Relaxed structures: amorphous In44Zn22Mg19Sn15 oxide

A learned potential made each cell by melting and quenching, and DFT then relaxed it at 0 K.

A cell of the glass, with its volume free (In18Mg8O56Sn6Zn9), relaxed in r2SCAN+rVV10:
97
Lattice="10.661 0 0 0 10.661 0 0 0 10.661" pbc="T T T"
Zn 9.199 0.292 0.069
O 0.082 4.524 0.122
O 5.691 6.819 0.07
O 2.191 2.322 0.307
O 4.841 2.363 0.317
In 8.754 5.36 0.263
O 3.657 4.98 0.481
Zn 1.754 5.474 0.82
O 7.628 1.375 0.918
In 4.264 0.535 1.044
Zn 10.181 7.782 1.116
O 5.697 9.687 1.093
Sn 0.416 2.69 1.238
O 7.023 4.305 1.236
O 1.485 7.386 1.3
O 9.284 9.458 1.416
Mg 3.411 3.314 1.673
In 5.447 5.572 1.94
O 9.192 6.339 2.069
Zn 7.75 2.768 2.217
In 7.398 10.333 2.202
O 1.542 4.107 2.268
O 0.517 1.039 2.496
O 3.526 1.623 2.713
O 9.594 3.247 2.688
O 4.496 7.292 2.682
Zn 10.25 9.958 3.03
Mg 10.503 4.991 3.102
O 4.209 4.34 3.274
In 2.498 7.367 3.287
O 6.984 8.496 3.314
O 3.026 9.399 3.34
O 5.753 0.235 3.592
Sn 5.024 8.99 3.678
O 8.671 0.307 3.806
In 2.077 0.568 3.835
O 6.704 5.584 3.785
Sn 8.195 7.005 3.84
O 6.707 2.725 3.905
O 1.171 6.072 4.073
O 9.835 8.173 4.093
Zn 2.319 4.399 4.248
Mg 10.206 1.874 4.264
In 4.607 2.245 4.42
O 9.328 5.391 4.655
O 1.181 2.932 4.86
Sn 7.853 4.079 4.863
O 0.359 10.612 4.928
Mg 4.941 5.315 5.021
In 7.227 0.928 5.17
O 3.602 6.772 5.173
Mg 9.338 9.543 5.432
O 3.114 1.023 5.537
O 8.799 2.461 5.633
Mg 10.655 6.869 5.553
O 4.969 9.121 5.673
O 3.933 3.738 5.856
O 7.834 7.142 5.889
O 5.618 1.497 6.323
O 6.591 4.583 6.317
O 7.822 10.101 6.533
In 2.096 2.648 6.736
O 10.324 8.593 6.812
Zn 0.912 10.162 6.805
In 6.472 8.381 6.863
O 1.246 6.355 6.956
Sn 2.988 7.281 6.998
In 4.155 0.001 7.075
Mg 5.453 3.237 7.169
O 2.574 9.208 7.382
O 0.434 1.343 7.563
Zn 9.405 2.551 7.628
O 9.661 4.533 7.557
In 7.906 5.669 7.606
O 4.869 6.822 7.694
Zn 7.22 0.356 8.21
O 3.214 1.469 8.289
O 7.535 2.192 8.397
O 2.097 3.926 8.429
O 5.614 9.773 8.374
O 7.542 7.55 8.528
In 0.598 5.287 8.667
In 9.477 8.549 8.67
O 5.005 4.009 8.867
O 2.69 6.795 9.21
O 7.542 4.802 9.426
In 1.434 0.899 9.47
Sn 4.515 5.836 9.461
Mg 3.444 2.993 9.573
O 0.414 9.634 9.578
O 8.096 9.878 9.589
O 10.058 6.898 9.875
In 6.356 8.681 10.036
In 6.665 2.979 10.15
In 2.026 8.489 10.196
O 10.285 1.748 10.323
O 2.904 10.258 10.525

A cell of the glass, with its volume free (In18Mg8O56Sn6Zn9), relaxed in r2SCAN+rVV10:
97
Lattice="10.6929 0 0 0 10.6929 0 0 0 10.6929" pbc="T T T"
O 3.157 10.166 0.165
O 0.205 0.248 0.281
O 5.889 0.27 0.416
In 9.501 5.541 0.392
Zn 2.705 4.077 0.476
O 7.516 4.74 0.453
O 8.365 7.338 0.547
In 1.333 9.116 0.511
O 2.283 2.174 0.65
Sn 0.089 2.263 0.69
O 8.682 2.062 0.812
In 6.357 6.686 0.924
Sn 7.723 0.383 1.175
O 0.258 4.342 1.163
O 0.302 7.283 1.293
Sn 4.671 9.507 1.31
Zn 7.753 3.437 1.845
O 3.104 5.122 1.906
Zn 9.451 8.233 1.959
O 3.582 8.014 2.297
O 6.163 8.515 2.379
In 1.317 5.878 2.541
O 8.744 10.011 2.51
Mg 2.299 1.289 2.583
O 1.222 10.081 2.62
O 6.754 1.699 2.713
O 0.27 1.942 2.66
O 4.036 0.062 2.832
O 5.99 5.7 2.806
Mg 4.31 4.471 3.228
O 8.54 3.996 3.539
Mg 10.298 0.217 3.556
O 3.842 2.588 3.58
O 8.907 7.394 3.594
Sn 4.922 7.297 3.748
Mg 7.51 8.916 3.791
In 2.406 9.03 3.848
Sn 5.249 1.113 4.042
Mg 7.778 5.853 3.972
O 1.109 4.609 4.22
O 1.349 7.285 4.185
Mg 7.722 2.403 4.293
In 10.498 3.085 4.487
O 3.918 5.794 4.63
O 6.569 7.506 4.848
O 1.344 1.42 4.898
O 9.175 1.407 4.943
O 4.144 8.791 4.882
O 6.802 10.51 4.866
Zn 10.231 7.681 4.97
O 9.954 9.644 5.244
Zn 2.883 2.558 5.298
O 6.145 2.689 5.378
In 2.065 5.828 5.695
O 4.191 0.942 5.8
O 7.952 5.586 5.88
Sn 8.376 10.567 6.235
Zn 6.589 4.306 6.291
In 0.889 0.272 6.527
O 0.089 6.656 6.545
O 1.987 9.255 6.499
O 2.588 3.884 6.615
O 10.225 3.463 6.74
In 4.001 9.705 6.717
In 6.666 7.149 6.866
In 5.493 1.858 7.299
In 9.328 5.288 7.393
O 5.416 5.384 7.403
O 7.921 8.932 7.457
O 9.833 0.579 7.552
O 7.298 0.914 7.68
O 2.685 6.564 7.703
Zn 1.134 7.933 7.673
O 5.227 8.398 7.776
O 7.676 3.693 7.937
Mg 8.948 2.287 8.045
Mg 3.72 4.634 8.027
O 1.978 1.246 8.111
In 1.146 3.154 8.07
O 4.659 0.194 8.406
O 7.699 6.433 8.59
O 4.709 2.986 8.854
In 6.414 9.905 9.048
O 0.133 8.822 9.111
O 10.246 5.969 9.202
In 4.135 7.338 9.229
In 8.929 7.981 9.244
In 6.43 4.622 9.253
Zn 10.062 10.666 9.335
O 2.261 4.377 9.361
O 10.317 2.708 9.464
Zn 1.437 6.124 9.497
In 3.349 1.236 9.723
O 8.259 10.019 10.12
O 2.386 7.568 10.241
O 4.987 5.704 10.261
O 5.534 8.388 10.466

A cell of the glass, with its volume free (In18Mg8O56Sn6Zn9), relaxed in r2SCAN+rVV10:
97
Lattice="10.6901 0 0 0 10.6901 0 0 0 10.6901" pbc="T T T"
O 10.003 2.162 0.018
O 4.828 8.031 0.183
O 4.175 4.903 0.347
O 1.175 4.081 0.642
In 6.246 2.495 0.703
Zn 9.924 6.1 0.92
O 6.791 0.326 0.956
O 4.213 2.203 0.953
In 8.427 9.764 1.292
Sn 2.424 5.435 1.414
Zn 10.247 3.356 1.535
O 10.389 10.471 1.615
O 6.367 6.091 1.715
O 9.166 7.888 1.671
O 2.786 8.983 1.991
Mg 4.517 7.842 2.134
In 0.655 8.613 2.085
O 0.865 6.55 2.159
O 9.221 5.078 2.39
O 6.892 3.071 2.547
In 3.304 2.3 2.703
O 3.855 6.081 2.838
Zn 6.089 10.498 2.893
In 5.636 4.638 3.041
In 7.851 6.876 2.955
O 2.038 4.095 3.082
O 6.134 8.428 3.124
O 9.942 2.521 3.185
O 1.775 1.167 3.437
O 4.508 0.681 3.526
In 10.299 0.52 3.612
O 8.087 10.651 3.572
Mg 8.447 3.663 3.818
Zn 10.628 6.043 3.824
Zn 2.781 10.163 3.754
O 0.479 9.354 4.09
O 4.391 3.46 4.267
O 7.111 5.346 4.358
In 0.806 2.971 4.517
O 9.177 7.326 4.569
In 3.061 5.193 4.653
O 3.46 8.815 4.938
O 9.991 4.67 5.108
In 5.501 8.09 5.122
Zn 4.583 1.678 5.223
O 1.416 6.535 5.202
Sn 7.477 0.533 5.46
O 8.381 2.311 5.502
O 5.905 10.054 5.497
O 0.233 1.264 5.593
In 10.112 8.759 5.832
O 2.033 3.86 5.946
O 4.207 6.464 5.897
In 8.402 5.916 5.997
Sn 2.584 7.751 6.421
O 6.019 1.602 6.574
Mg 0.636 5.101 6.58
O 6.81 7.292 6.558
O 8.839 10.3 6.614
O 3.366 0.982 6.742
Mg 5.628 5.714 7.042
Sn 9.701 1.831 7.073
Zn 3.086 2.822 7.161
O 1.045 8.897 7.163
Mg 4.915 10.498 7.168
O 7.384 4.708 7.421
O 9.507 7.271 7.428
O 4.687 3.978 7.536
O 10.3 3.719 7.625
Mg 1.971 10.621 7.728
O 1.83 6.223 7.779
O 3.593 8.964 7.798
Sn 6.399 3.016 8.035
Mg 7.811 8.223 8.131
O 0.382 1.034 8.32
O 6.315 9.576 8.3
O 8.102 1.911 8.376
O 4.9 6.36 8.723
In 0.39 7.312 8.942
Zn 5.058 8.283 8.902
O 2.489 3.195 9.005
In 3.211 5.186 9.069
Zn 8.332 5.256 9.093
In 7.217 0.313 9.439
O 5.539 1.678 9.375
In 0.42 3.42 9.486
O 7.428 6.936 9.641
O 2.468 0.105 9.775
O 10.099 5.579 9.783
Mg 3.539 1.743 9.927
O 8.846 9.843 9.879
O 6.756 4.116 9.992
In 0.078 0.207 10.207
O 2.261 6.667 10.411
O 0.683 8.786 10.397
Sn 5.852 6.038 10.506
In 2.836 8.86 10.538

A cell of the glass, with its volume free (In18Mg7O57Sn7Zn9), relaxed in r2SCAN+rVV10:
98
Lattice="10.8042 0 0 0 10.8042 0 0 0 10.8042" pbc="T T T"
Mg 2.031 1.647 0.106
In 8.413 9.423 0.117
O 0.343 2.796 0.282
O 1.181 10.445 0.446
In 5.57 7.378 0.463
In 5.849 1.271 0.756
O 7.54 5.079 0.827
O 10.155 7.903 0.759
In 4.211 4.215 0.928
In 3.146 9.95 0.911
O 7.385 7.953 1.189
O 7.851 2.12 1.296
In 2.63 6.736 1.373
Zn 0.416 4.121 1.718
O 9.28 10.558 1.7
O 4.748 9.125 1.824
In 8.781 6.609 1.855
O 2.89 1.034 2.061
O 2.325 4.757 2.13
O 5.308 3 2.204
O 4.68 6.22 2.191
In 0.116 9.394 2.169
In 7.268 3.831 2.459
O 1.608 7.952 2.634
O 6.202 0.467 2.797
O 10.106 5.264 2.92
In 8.286 0.9 3.069
O 0.459 2.792 3.116
O 9.62 8.007 3.423
Sn 5.31 9.559 3.609
Sn 1.731 1.402 3.657
Zn 4.887 1.811 3.689
O 8.57 2.851 3.869
O 7.026 5.275 3.947
O 0.602 10.622 3.892
Zn 2.708 4.438 4.042
O 6.666 8.178 3.976
In 0.456 6.859 4.062
Sn 5.413 6.488 4.192
O 3.151 2.491 4.51
O 4.096 8.052 4.473
Sn 10.238 3.663 4.656
Zn 8.365 8.756 4.705
O 4.671 0.042 4.963
O 8.342 0.03 4.99
O 0.996 5 5.081
O 4.24 5.02 5.053
O 6.052 2.582 5.263
Mg 10.314 0.256 5.505
O 0.409 2.048 5.608
O 1.079 8.048 5.618
In 6.978 4.407 5.955
Mg 4.261 2.947 6.115
In 6.292 0.73 6.18
O 9.051 4.266 6.244
O 6.056 6.442 6.25
In 3.008 8.378 6.171
O 8.727 8.303 6.498
Zn 1.52 5.336 7.065
Mg 4.443 5.474 7.091
Mg 10.625 8.223 7.07
Zn 1.41 2.469 7.24
O 10.531 10.255 7.2
O 2.983 3.796 7.303
O 2.981 6.658 7.402
O 4.657 1.493 7.48
O 6.831 10.145 7.536
In 7.236 7.555 7.683
O 5.737 4.121 7.75
O 10.633 6.354 7.772
O 3.613 9.424 7.847
Mg 8.729 10.012 7.909
Zn 3.218 0.455 8.125
O 0.49 3.848 8.163
Sn 9.509 4.683 8.247
O 7.798 5.72 8.488
O 1.672 1.27 8.805
Zn 4.204 2.984 8.841
O 1.035 8.455 8.849
O 8.343 3.22 9.133
Zn 2.815 7.54 9.095
O 9.019 8.374 9.134
In 5.396 9.957 9.064
O 5.91 7.971 9.208
In 0.489 10.414 9.184
O 9.355 0.239 9.619
Sn 6.742 4.468 9.685
Sn 10.641 7.102 9.784
Mg 1.208 4.262 9.945
O 10.045 5.237 10.21
O 4.063 0.417 10.296
O 5.622 2.91 10.286
O 5.087 5.531 10.298
O 1.686 6.18 10.337
O 2.921 3.331 10.361
O 6.741 10.569 10.514
In 9.273 2.044 10.607
O 3.534 8.07 10.767

A cell of the glass, with its volume free (In18Mg8O56Sn6Zn9), relaxed in r2SCAN+rVV10:
97
Lattice="10.6931 0 0 0 10.6931 0 0 0 10.6931" pbc="T T T"
O 6.235 7.406 0.028
O 10.288 4.159 0.054
O 2.297 0.565 0.267
O 10.471 1.376 0.514
O 9.001 6.822 0.488
O 3.276 8.204 0.453
Sn 6.379 0.361 0.772
O 7.902 9.597 0.805
In 6.982 5.584 1.114
O 0.106 9.216 1.103
O 4.788 5.161 1.215
In 9.168 2.926 1.252
Zn 3.568 10.081 1.315
O 5.428 2.051 1.507
Zn 1.069 4.301 1.524
O 1.327 6.284 1.627
In 4.616 7.3 1.793
Mg 9.494 10.613 1.789
Zn 1.508 1.475 1.857
Sn 10.401 7.444 1.877
O 7.97 1.291 2.018
O 5.443 9.622 2
Zn 4.142 3.648 2.37
O 7.746 4.1 2.41
O 2.329 3.14 2.557
Mg 7.173 8.851 2.593
O 6.493 6.999 2.721
O 10.396 3.649 2.869
O 2.888 0.156 2.963
Sn 6.666 2.427 3.129
O 0.097 0.777 3.152
O 9.195 6.764 3.291
O 8.717 9.673 3.469
Mg 9.139 4.874 3.748
O 3.912 7.147 3.748
O 0.735 8.05 3.654
O 5.364 3.749 3.888
In 1.284 9.985 3.977
In 2.041 6.531 4.244
O 5.995 0.881 4.261
Mg 1.183 3.121 4.282
Zn 5.781 7.014 4.522
In 9.224 0.712 4.674
In 4.004 0.752 4.679
O 7.979 2.443 4.801
In 9.378 8.236 4.865
O 0.881 4.998 4.961
O 2.869 2.37 5.4
Mg 6.337 4.374 5.433
O 7.21 8.119 5.49
O 8.245 4.984 5.574
O 0.002 2.11 5.661
O 10.499 9.971 5.655
O 2.505 10.282 5.663
Mg 6.617 1.579 6.122
O 5.742 6.032 6.164
O 2.322 7.135 6.316
In 9.263 3.381 6.45
O 7.937 0.033 6.503
O 9.991 7.157 6.505
O 4.977 0.568 6.73
Zn 7.873 6.573 6.741
In 6.182 9.481 6.734
In 1.023 0.657 6.878
O 5.645 3.254 6.855
In 0.867 5.669 7.005
Mg 2.731 8.928 6.976
Sn 3.706 2.826 7.159
In 4.055 6.256 7.235
O 2.8 4.591 7.341
O 4.515 8.408 7.531
O 7.945 2.31 7.639
Zn 10.581 8.29 7.945
O 10.338 4.257 7.996
O 2.268 1.835 8.255
O 1.422 9.573 8.26
Sn 8.433 0.415 8.444
O 10.365 1.167 8.503
O 8.203 6.755 8.595
O 6.896 9.455 8.742
In 6.614 3.101 9.005
O 0.541 6.679 8.977
O 4.548 2.893 9.222
O 9.484 9.439 9.159
O 3.958 6.345 9.314
In 0.689 2.97 9.404
Mg 9.399 5.464 9.544
In 4.821 8.472 9.593
Zn 3.602 1.255 9.739
O 7.387 1.306 9.952
Sn 7.994 8.197 9.968
In 0.598 10.39 10.063
O 7.613 4.396 10.198
Zn 4.074 4.502 10.214
O 4.811 10.513 10.236
In 2.073 6.499 10.313
O 2.156 4.276 10.404

A cell of the glass, with its volume free (In18Mg8O56Sn6Zn9), relaxed in r2SCAN+rVV10:
97
Lattice="10.7227 0 0 0 10.7227 0 0 0 10.7227" pbc="T T T"
O 5.645 0.918 0.006
In 1.41 4.136 0.345
O 2.487 0.436 0.364
In 8.394 5.71 0.443
In 4.948 4.839 0.481
O 4.327 8.897 0.488
In 7.121 2.334 0.721
In 0.07 8.168 0.675
O 0.404 2.329 0.948
O 10.599 10.357 1.233
O 6.455 6.256 1.256
O 3.108 5.383 1.439
In 3.155 7.453 1.367
In 5.698 10.049 1.369
O 8.313 3.998 1.58
O 7.467 9.175 1.749
O 9.308 7.023 1.805
O 5.648 3.366 1.879
Sn 1.519 0.824 2.008
Mg 8.916 10.332 2.21
O 8.281 1.483 2.351
O 1.219 7.82 2.374
O 0.589 4.611 2.53
In 9.862 3.053 2.642
O 2.825 2.224 2.754
Zn 2.428 4.247 2.9
In 7.283 7.426 2.851
O 5.58 0.5 3.096
Zn 7.026 4.075 3.176
Mg 10.642 6.382 3.204
Mg 4.735 2.373 3.266
O 2.51 10.256 3.284
O 3.772 7.461 3.434
O 0.417 1.63 3.668
Mg 7.362 0.925 4.079
Sn 2.124 8.456 4.135
O 8.823 10.225 4.129
O 6.389 5.649 4.197
Zn 4.311 10.49 4.233
O 3.573 3.964 4.418
O 8.821 4.174 4.405
O 8.859 7.182 4.502
O 6.293 8.391 4.543
O 6.341 2.575 4.557
In 4.292 5.847 4.646
O 1.244 6.729 4.746
Mg 2.315 2.284 4.764
In 10.441 0.346 5.177
Zn 7.992 9.045 5.382
O 0.848 9.361 5.448
O 3.998 1.378 5.567
Sn 7.899 5.75 5.587
O 3.607 9.283 5.568
Zn 8.947 3.192 6.03
O 8.8 1.3 6.07
In 10.692 7.528 6.172
O 1.281 1.483 6.306
Sn 5.528 2.559 6.356
Sn 5.336 8.407 6.358
O 4.249 6.66 6.539
O 6.452 10.091 6.6
O 9.56 5.86 6.704
O 7.066 4.225 6.779
In 2.756 0.06 6.903
O 6.872 7.025 7.037
O 9.27 8.992 7
O 4.405 3.909 7.224
O 1.027 6.618 7.812
O 6.57 1.771 7.868
Zn 0.468 2.261 7.936
O 9.564 3.443 7.858
In 8.414 0.493 7.98
In 5.714 5.449 8.054
O 1.992 9.324 8.152
O 4.653 8.685 8.281
In 2.881 7.341 8.427
Sn 10.39 5.258 8.489
Zn 0.152 9.425 8.468
O 3.746 0.708 8.637
Zn 3.159 4.05 8.625
In 8.143 7.961 8.561
O 10.458 0.596 8.661
Mg 7.718 3.321 8.653
O 1.26 3.852 8.738
In 5.644 10.593 8.68
O 8.383 5.922 9.1
O 7.473 9.803 9.226
O 4.07 5.836 9.307
O 9.875 8.334 9.625
O 6.374 4.184 9.776
O 8.421 1.878 9.889
Mg 2.927 9.689 9.955
Mg 3.823 1.609 10.401
O 1.991 7.921 10.398
Zn 10.097 1.091 10.542
O 3.342 3.425 10.47
O 10.582 5.392 10.495
